Relaxed structures from a DFT study of a vacancy of Cl in free-standing monolayer ZrNCl (β)

They can include metastable forms and reference structures, such as a clean host or a free molecule. Learned potentials proposed many of the starting structures, and made any amorphous part.

A slab (Cl53N54Zr54, charge -1), relaxed in r2SCAN+rVV10:
161
Lattice="16.2167 9.3627 0 -16.2167 9.3627 0 0 0 22" pbc="T T F"
Cl -3.598 2.078 7.878
Cl 0 2.081 7.891
Cl 3.6 2.078 7.877
Cl -9.022 5.212 7.877
Cl -5.416 5.208 7.871
Cl -1.796 5.199 7.878
Cl 1.797 5.2 7.878
Cl 5.418 5.209 7.871
Cl 9.024 5.212 7.877
Cl -14.414 8.328 7.878
Cl -10.837 8.338 7.896
Cl -7.222 8.33 7.877
Cl -3.605 8.323 7.877
Cl 0 8.293 7.897
Cl 3.606 8.324 7.876
Cl 7.224 8.33 7.878
Cl 10.838 8.338 7.896
Cl 14.415 8.329 7.877
Cl -9.007 11.445 7.877
Cl -5.405 11.444 7.88
Cl -1.8 11.428 7.877
Cl 1.801 11.428 7.878
Cl 5.406 11.444 7.88
Cl 9.009 11.445 7.876
Cl -3.602 14.564 7.877
Cl 0.001 14.552 7.87
Cl 3.604 14.563 7.876
Zr -1.799 1.041 9.702
Zr 1.801 1.043 9.702
Zr -3.632 4.179 9.672
Zr -0.001 4.159 9.702
Zr 3.634 4.178 9.672
Zr -9.017 7.289 9.701
Zr -5.42 7.299 9.691
Zr -1.805 7.269 9.707
Zr 1.808 7.271 9.707
Zr 5.42 7.299 9.691
Zr 9.019 7.287 9.701
Zr -10.82 10.414 9.707
Zr -7.216 10.408 9.696
Zr -3.602 10.394 9.696
Zr 0 10.394 9.701
Zr 3.604 10.392 9.696
Zr 7.218 10.409 9.696
Zr 10.82 10.414 9.707
Zr -8.987 13.53 9.691
Zr -5.397 13.531 9.696
Zr -1.807 13.503 9.691
Zr 1.81 13.505 9.691
Zr 5.397 13.531 9.696
Zr 8.989 13.528 9.691
Zr -3.589 16.649 9.707
Zr 0 16.612 9.672
Zr 3.592 16.647 9.706
N -5.422 3.135 10.131
N -1.813 3.126 10.123
N 1.813 3.13 10.122
N 5.426 3.135 10.131
N -7.211 6.243 10.138
N 7.211 6.246 10.138
N -10.822 6.258 10.145
N -3.624 6.253 10.131
N 3.624 6.25 10.131
N 10.827 6.259 10.145
N -1.794 9.343 10.146
N 1.794 9.346 10.145
N -9.03 9.368 10.145
N -5.412 9.378 10.139
N 5.417 9.378 10.139
N 9.029 9.365 10.145
N -7.19 12.483 10.139
N -3.612 12.47 10.139
N 0.002 12.48 10.138
N 3.612 12.468 10.139
N 7.19 12.486 10.139
N -1.8 15.582 10.131
N 1.8 15.584 10.131
N 0.003 18.713 10.123
N 0.003 6.213 10.166
N -12.639 9.376 10.166
N 12.638 9.38 10.166
N -3.66 4.192 11.837
N 3.66 4.197 11.837
N 0.003 16.581 11.837
N -1.724 1.088 11.932
N 1.722 1.085 11.932
N 0.003 4.07 11.932
N -7.213 4.175 11.859
N 7.212 4.172 11.859
N -12.617 7.302 11.872
N -9.029 7.293 11.867
N -5.416 7.281 11.859
N -1.788 7.272 11.873
N 1.788 7.27 11.873
N 5.421 7.281 11.859
N 9.029 7.296 11.867
N 12.616 7.299 11.873
N -10.826 10.398 11.873
N -7.206 10.415 11.863
N -3.613 10.399 11.864
N 0.002 10.381 11.867
N 3.613 10.402 11.863
N 7.206 10.412 11.863
N 10.831 10.398 11.873
N -5.395 13.518 11.863
N -1.794 13.516 11.859
N 1.794 13.513 11.859
N 5.4 13.518 11.863
Zr -1.874 3.165 12.237
Zr 1.876 3.163 12.236
Zr -0.001 18.641 12.237
Zr 0 6.219 12.326
Zr -7.222 6.252 12.304
Zr -3.619 6.26 12.3
Zr 3.621 6.262 12.3
Zr 7.225 6.251 12.304
Zr -12.632 9.376 12.325
Zr -9.012 9.371 12.309
Zr -5.414 9.364 12.306
Zr -1.806 9.357 12.309
Zr 1.808 9.356 12.309
Zr 5.413 9.364 12.306
Zr 9.014 9.372 12.309
Zr 12.634 9.374 12.326
Zr -10.787 12.489 12.299
Zr -7.202 12.492 12.306
Zr -3.599 12.477 12.306
Zr 0 12.467 12.304
Zr 3.601 12.478 12.306
Zr 7.204 12.49 12.306
Zr 10.786 12.489 12.3
Zr -5.397 15.604 12.309
Zr -1.809 15.583 12.3
Zr 1.812 15.581 12.3
Zr 5.397 15.604 12.309
Cl -3.566 2.106 14.128
Cl 3.566 2.105 14.129
Cl -9.017 5.208 14.127
Cl -5.411 5.206 14.12
Cl -1.803 5.157 14.13
Cl 1.806 5.158 14.128
Cl 5.413 5.206 14.119
Cl 9.018 5.207 14.128
Cl -14.454 8.343 14.128
Cl -10.831 8.335 14.128
Cl -7.215 8.327 14.128
Cl -3.607 8.315 14.128
Cl 0.001 8.301 14.129
Cl 3.608 8.315 14.129
Cl 7.217 8.327 14.127
Cl 10.832 8.335 14.129
Cl -5.405 11.444 14.123
Cl -1.801 11.435 14.128
Cl 1.802 11.435 14.127
Cl 5.406 11.444 14.123
Cl -9.015 11.451 14.128
Cl 9.015 11.451 14.129
Cl -3.594 14.566 14.128
Cl 0.001 14.558 14.119
Cl 3.596 14.566 14.129
Cl -1.761 17.706 14.129

A slab (Cl53N54Zr54, charge -2, net moment 1 μB), relaxed in r2SCAN+rVV10:
161
Lattice="16.2167 9.3627 0 -16.2167 9.3627 0 0 0 22" pbc="T T F"
Cl -3.596 2.076 7.868
Cl -0.001 2.078 7.875
Cl 3.599 2.077 7.87
Cl -9.019 5.21 7.868
Cl -5.411 5.206 7.86
Cl -1.796 5.195 7.869
Cl 1.797 5.196 7.868
Cl 5.415 5.205 7.861
Cl 9.024 5.211 7.87
Cl -14.416 8.328 7.868
Cl -10.837 8.337 7.885
Cl -7.22 8.328 7.87
Cl -3.604 8.322 7.868
Cl 0 8.294 7.885
Cl 3.608 8.323 7.869
Cl 7.223 8.329 7.869
Cl 10.84 8.338 7.886
Cl 14.416 8.33 7.87
Cl -9.007 11.444 7.868
Cl -5.404 11.444 7.87
Cl -1.799 11.43 7.87
Cl 1.801 11.43 7.869
Cl 5.408 11.444 7.87
Cl 9.01 11.444 7.87
Cl -3.601 14.564 7.868
Cl 0 14.556 7.861
Cl 3.604 14.564 7.869
Zr -1.799 1.043 9.704
Zr 1.8 1.039 9.703
Zr -3.632 4.177 9.675
Zr 0.003 4.158 9.704
Zr 3.633 4.178 9.675
Zr -12.623 7.286 9.71
Zr -9.018 7.287 9.705
Zr -5.417 7.295 9.695
Zr -1.804 7.272 9.71
Zr 1.805 7.27 9.71
Zr 5.422 7.295 9.695
Zr 9.02 7.289 9.705
Zr -10.817 10.41 9.71
Zr -7.214 10.409 9.7
Zr -3.604 10.393 9.7
Zr 0.002 10.392 9.705
Zr 3.606 10.395 9.7
Zr 7.216 10.408 9.701
Zr 10.823 10.411 9.711
Zr -8.99 13.529 9.695
Zr -5.395 13.528 9.7
Zr -1.806 13.506 9.695
Zr 1.807 13.504 9.695
Zr 5.4 13.528 9.7
Zr 8.992 13.53 9.695
Zr -3.592 16.647 9.71
Zr 0.002 16.611 9.675
N -1.813 3.13 10.119
N 1.817 3.125 10.118
N -7.213 6.248 10.135
N 7.218 6.245 10.135
N -10.824 6.252 10.141
N -3.617 6.251 10.127
N 3.622 6.254 10.127
N 10.823 6.252 10.142
N -1.797 9.349 10.141
N 1.801 9.345 10.141
N -9.022 9.366 10.141
N -5.415 9.372 10.135
N 5.414 9.372 10.136
N 9.028 9.37 10.142
N -10.795 12.491 10.127
N -7.193 12.488 10.135
N -3.605 12.47 10.136
N -0.001 12.475 10.135
N 3.61 12.473 10.136
N 7.197 12.485 10.136
N 10.793 12.492 10.127
N -1.802 15.587 10.128
N 1.806 15.584 10.127
N -0.002 18.71 10.119
N -0.002 6.211 10.161
N -12.638 9.38 10.162
N 12.643 9.376 10.163
N -3.649 4.191 11.839
N 3.654 4.186 11.839
N -0.001 16.59 11.839
N -1.732 1.077 11.928
N 1.736 1.081 11.927
N -0.001 4.083 11.928
N -7.214 4.168 11.863
N 7.219 4.172 11.863
N -12.619 7.294 11.876
N -9.021 7.292 11.87
N -5.419 7.286 11.862
N -1.792 7.266 11.875
N 1.796 7.27 11.876
N 5.417 7.285 11.863
N 9.026 7.289 11.87
N 12.623 7.298 11.876
N -10.828 10.403 11.875
N -7.209 10.409 11.867
N -3.606 10.399 11.867
N -0.001 10.387 11.87
N 3.611 10.395 11.867
N 7.213 10.412 11.867
N 10.827 10.403 11.876
N -5.398 13.523 11.867
N -1.796 13.51 11.863
N 1.801 13.514 11.863
N 5.397 13.523 11.867
Zr -1.87 3.159 12.232
Zr 1.87 3.16 12.232
Zr 0.003 18.646 12.232
Zr -7.219 6.248 12.3
Zr 0.002 6.22 12.319
Zr 7.221 6.25 12.3
Zr -3.62 6.259 12.294
Zr 3.621 6.256 12.294
Zr -12.631 9.372 12.319
Zr -9.014 9.37 12.305
Zr -5.411 9.366 12.302
Zr -1.804 9.354 12.305
Zr 1.806 9.356 12.305
Zr 5.416 9.365 12.302
Zr 9.016 9.368 12.305
Zr 12.632 9.374 12.319
Zr -10.787 12.489 12.294
Zr -7.201 12.488 12.302
Zr -3.601 12.477 12.302
Zr 0.002 12.469 12.3
Zr 3.603 12.475 12.302
Zr 7.203 12.49 12.302
Zr 10.792 12.49 12.294
Zr -5.394 15.606 12.305
Zr -1.807 15.581 12.295
Zr 1.808 15.584 12.294
Zr 5.399 15.606 12.305
Cl -3.56 2.105 14.139
Cl 3.559 2.098 14.137
Cl -9.016 5.208 14.136
Cl -5.406 5.203 14.128
Cl -1.799 5.151 14.137
Cl 1.802 5.153 14.14
Cl 5.409 5.2 14.129
Cl 9.019 5.207 14.135
Cl -14.453 8.349 14.14
Cl -10.832 8.336 14.138
Cl -7.216 8.326 14.134
Cl -3.606 8.312 14.137
Cl 0 8.298 14.138
Cl 3.608 8.314 14.135
Cl 7.219 8.327 14.136
Cl 10.835 8.335 14.138
Cl 14.458 8.347 14.137
Cl -9.017 11.449 14.137
Cl -5.405 11.443 14.133
Cl -1.799 11.435 14.134
Cl 1.802 11.435 14.136
Cl 5.407 11.444 14.133
Cl 9.02 11.451 14.135
Cl -3.591 14.568 14.137
Cl 0 14.563 14.129
Cl 3.594 14.568 14.135

A slab (Cl53N54Zr54, charge +1), relaxed in rev-vdW-DF2:
161
Lattice="16.242 9.3773 0 -16.242 9.3773 0 0 0 22" pbc="T T F"
Cl -3.602 2.082 7.89
Cl 0 2.083 7.901
Cl 3.602 2.081 7.891
Cl -9.04 5.221 7.889
Cl -5.429 5.218 7.878
Cl -1.8 5.204 7.89
Cl 1.799 5.204 7.891
Cl 5.429 5.218 7.879
Cl 9.04 5.221 7.889
Cl -14.439 8.342 7.89
Cl -7.237 8.344 7.889
Cl -3.612 8.335 7.889
Cl 0 8.299 7.907
Cl 3.611 8.335 7.889
Cl 7.237 8.344 7.889
Cl 14.44 8.343 7.89
Cl -10.86 8.353 7.906
Cl 10.86 8.354 7.906
Cl -1.803 11.441 7.889
Cl 1.803 11.441 7.89
Cl -9.023 11.463 7.889
Cl -5.414 11.461 7.888
Cl 5.414 11.461 7.888
Cl 9.023 11.463 7.889
Cl -3.607 14.586 7.889
Cl 0 14.57 7.878
Cl 3.608 14.586 7.889
Zr -1.795 1.048 9.695
Zr 1.795 1.048 9.696
Zr -3.646 4.189 9.661
Zr 0 4.156 9.696
Zr 3.646 4.189 9.663
Zr -12.644 7.299 9.698
Zr -9.038 7.302 9.692
Zr -5.43 7.307 9.682
Zr -1.806 7.281 9.698
Zr 1.806 7.28 9.698
Zr 5.431 7.307 9.682
Zr 9.038 7.302 9.692
Zr 12.644 7.299 9.698
Zr -10.839 10.426 9.698
Zr -7.226 10.427 9.687
Zr -3.612 10.41 9.686
Zr 0 10.402 9.692
Zr 3.612 10.409 9.687
Zr 7.226 10.426 9.686
Zr 10.839 10.427 9.698
Zr -5.404 13.548 9.686
Zr -1.808 13.524 9.681
Zr 1.808 13.524 9.682
Zr 5.404 13.547 9.687
Zr -9.004 13.553 9.682
Zr 9.004 13.553 9.681
Zr 0 16.628 9.662
N -1.834 3.142 10.135
N 1.833 3.142 10.135
N -10.845 6.26 10.149
N -7.233 6.26 10.142
N -3.621 6.267 10.136
N 3.621 6.267 10.136
N 7.234 6.26 10.142
N 10.846 6.26 10.149
N -9.04 9.388 10.15
N -5.424 9.383 10.142
N -1.806 9.358 10.149
N 1.806 9.358 10.15
N 5.424 9.383 10.142
N 9.04 9.388 10.149
N -10.809 12.505 10.136
N -7.209 12.509 10.142
N -3.609 12.492 10.142
N 0 12.486 10.142
N 3.609 12.492 10.142
N 7.209 12.508 10.142
N 10.809 12.505 10.135
N -1.812 15.612 10.136
N 1.812 15.611 10.136
N 0 18.721 10.135
N 0 6.198 10.175
N -12.68 9.404 10.176
N 12.679 9.404 10.175
N -3.658 4.196 11.834
N 3.658 4.196 11.835
N 0 16.615 11.835
N -1.728 1.086 11.934
N 1.728 1.086 11.934
N 0 4.079 11.934
N -7.232 4.176 11.856
N 7.232 4.176 11.856
N -12.648 7.31 11.87
N -9.038 7.302 11.863
N -5.428 7.301 11.856
N -1.798 7.271 11.87
N 1.798 7.271 11.87
N 5.428 7.301 11.856
N 9.038 7.302 11.863
N 12.649 7.311 11.87
N -10.851 10.424 11.87
N -7.228 10.425 11.859
N -3.61 10.409 11.859
N 0 10.402 11.863
N 3.61 10.409 11.86
N 7.227 10.425 11.859
N 10.851 10.425 11.87
N -1.805 13.529 11.856
N 1.805 13.529 11.856
N 5.405 13.55 11.859
N -5.405 13.55 11.859
Zr -1.879 3.168 12.251
Zr 1.878 3.168 12.252
Zr 0 6.232 12.34
Zr -7.233 6.26 12.313
Zr -3.632 6.27 12.311
Zr 3.632 6.27 12.311
Zr 7.233 6.26 12.313
Zr 10.838 6.256 12.318
Zr -12.649 9.386 12.341
Zr -9.032 9.384 12.318
Zr -5.423 9.383 12.315
Zr -1.807 9.366 12.318
Zr 1.806 9.366 12.318
Zr 5.423 9.383 12.315
Zr 9.032 9.384 12.318
Zr 12.649 9.387 12.34
Zr -10.801 12.514 12.311
Zr -7.209 12.509 12.315
Zr -3.61 12.492 12.315
Zr 0 12.486 12.313
Zr 3.61 12.492 12.315
Zr 7.209 12.508 12.315
Zr 10.801 12.514 12.311
Zr -1.809 15.6 12.311
Zr 1.809 15.6 12.311
Zr 5.404 15.633 12.318
Zr 0 18.669 12.251
Cl -3.579 2.111 14.117
Cl 3.578 2.109 14.118
Cl -9.033 5.216 14.114
Cl -5.423 5.215 14.112
Cl -1.814 5.169 14.117
Cl 1.812 5.17 14.118
Cl 5.423 5.215 14.112
Cl 9.033 5.216 14.114
Cl -10.848 8.347 14.122
Cl -7.229 8.341 14.114
Cl -3.614 8.328 14.115
Cl -0.001 8.312 14.121
Cl 3.614 8.328 14.115
Cl 7.229 8.341 14.114
Cl 10.848 8.347 14.121
Cl -1.805 11.45 14.114
Cl 1.804 11.45 14.114
Cl -9.028 11.469 14.115
Cl -5.414 11.461 14.114
Cl 5.414 11.461 14.114
Cl 9.028 11.469 14.115
Cl -3.6 14.587 14.115
Cl 0 14.577 14.113
Cl 3.6 14.587 14.115
Cl -1.767 17.726 14.118
Cl 1.767 17.726 14.118

A slab (Cl53N54Zr54, net moment 1 μB), relaxed in rev-vdW-DF2:
161
Lattice="16.242 9.3773 0 -16.242 9.3773 0 0 0 22" pbc="T T F"
Cl -3.601 2.081 7.883
Cl 0 2.084 7.896
Cl 3.602 2.082 7.884
Cl -9.038 5.22 7.881
Cl -5.425 5.215 7.874
Cl -1.798 5.205 7.884
Cl 1.798 5.205 7.883
Cl 5.424 5.217 7.874
Cl 9.037 5.221 7.882
Cl -14.439 8.344 7.883
Cl -7.235 8.342 7.882
Cl -3.61 8.333 7.881
Cl 0 8.302 7.9
Cl 3.61 8.333 7.882
Cl 7.235 8.343 7.881
Cl 14.439 8.344 7.884
Cl -10.859 8.353 7.9
Cl 10.858 8.353 7.9
Cl -1.803 11.442 7.882
Cl 1.803 11.442 7.881
Cl -9.025 11.463 7.881
Cl -5.414 11.461 7.883
Cl 5.414 11.46 7.883
Cl 9.025 11.462 7.882
Cl -3.608 14.588 7.881
Cl 0 14.574 7.874
Cl 3.607 14.588 7.882
Zr -1.799 1.046 9.7
Zr 1.798 1.045 9.7
Zr -3.642 4.186 9.668
Zr 0.001 4.161 9.7
Zr 3.642 4.187 9.668
Zr -9.035 7.299 9.696
Zr -5.428 7.307 9.686
Zr -1.807 7.281 9.702
Zr 1.807 7.28 9.702
Zr 5.429 7.308 9.686
Zr 9.034 7.3 9.696
Zr -10.838 10.428 9.702
Zr -7.228 10.425 9.691
Zr -3.61 10.408 9.691
Zr 0.001 10.406 9.696
Zr 3.61 10.409 9.691
Zr 7.227 10.424 9.691
Zr 10.839 10.428 9.703
Zr -5.405 13.55 9.691
Zr -1.81 13.525 9.686
Zr 1.809 13.524 9.686
Zr 5.405 13.549 9.691
Zr -9.004 13.55 9.686
Zr 9.003 13.551 9.686
Zr 0 16.633 9.668
Zr -3.597 16.675 9.702
Zr 3.596 16.675 9.702
N -1.825 3.139 10.129
N 1.826 3.137 10.128
N -10.843 6.263 10.146
N -7.227 6.257 10.139
N -3.624 6.263 10.133
N 3.625 6.264 10.133
N 7.228 6.256 10.139
N 10.842 6.263 10.146
N -9.04 9.383 10.146
N -5.424 9.387 10.139
N -1.802 9.359 10.146
N 1.802 9.358 10.146
N 5.422 9.387 10.139
N 9.041 9.385 10.146
N -10.81 12.51 10.132
N -7.205 12.506 10.139
N -3.613 12.49 10.139
N -0.001 12.493 10.139
N 3.614 12.49 10.139
N 7.206 12.505 10.139
N 10.809 12.51 10.133
N -1.808 15.61 10.133
N 1.808 15.608 10.133
N -0.001 18.731 10.128
N -0.001 6.211 10.17
N -12.668 9.399 10.17
N 12.669 9.397 10.17
N -3.662 4.199 11.838
N 3.663 4.198 11.838
N -0.001 16.608 11.838
N -1.726 1.086 11.934
N 1.728 1.087 11.934
N -0.001 4.078 11.934
N -7.228 4.177 11.859
N 7.228 4.178 11.858
N -12.642 7.31 11.873
N -9.04 7.303 11.866
N -5.428 7.296 11.859
N -1.794 7.276 11.873
N 1.794 7.277 11.873
N 5.426 7.297 11.858
N 9.04 7.302 11.866
N 12.642 7.311 11.873
N -10.848 10.418 11.873
N -7.222 10.426 11.862
N -3.614 10.413 11.862
N -0.001 10.4 11.866
N 3.614 10.411 11.862
N 7.223 10.427 11.862
N 10.847 10.418 11.873
N -5.407 13.544 11.862
N -1.801 13.531 11.859
N 1.801 13.532 11.859
N 5.405 13.544 11.862
Zr -1.879 3.168 12.245
Zr 1.879 3.169 12.245
Zr 0 18.669 12.245
Zr 0.001 6.23 12.334
Zr -7.234 6.259 12.309
Zr -3.628 6.271 12.307
Zr 3.628 6.27 12.307
Zr 7.233 6.26 12.309
Zr -12.652 9.388 12.334
Zr -9.029 9.385 12.314
Zr -5.422 9.38 12.311
Zr -1.808 9.368 12.314
Zr 1.808 9.369 12.314
Zr 5.423 9.38 12.311
Zr 9.028 9.384 12.314
Zr 12.651 9.388 12.334
Zr -10.801 12.51 12.306
Zr -7.212 12.508 12.311
Zr -3.608 12.494 12.311
Zr 0 12.485 12.309
Zr 3.608 12.493 12.311
Zr 7.212 12.509 12.311
Zr 10.803 12.51 12.307
Zr -5.405 15.63 12.314
Zr -1.813 15.602 12.307
Zr 1.812 15.603 12.307
Zr 5.405 15.63 12.314
Cl -3.576 2.108 14.125
Cl 3.577 2.109 14.124
Cl -9.032 5.214 14.123
Cl -5.422 5.213 14.118
Cl -1.809 5.169 14.125
Cl 1.809 5.169 14.126
Cl 5.421 5.215 14.117
Cl 9.031 5.215 14.122
Cl -10.847 8.346 14.126
Cl -7.227 8.339 14.122
Cl -3.613 8.328 14.124
Cl 0.001 8.312 14.126
Cl 3.613 8.327 14.123
Cl 7.227 8.34 14.123
Cl 10.847 8.347 14.126
Cl 1.805 11.45 14.123
Cl -9.028 11.469 14.124
Cl -5.414 11.461 14.12
Cl -1.804 11.45 14.122
Cl 5.414 11.46 14.12
Cl 9.027 11.468 14.123
Cl -3.602 14.587 14.124
Cl 0 14.577 14.118
Cl 3.601 14.586 14.123
Cl -1.767 17.73 14.125
Cl 1.766 17.729 14.125
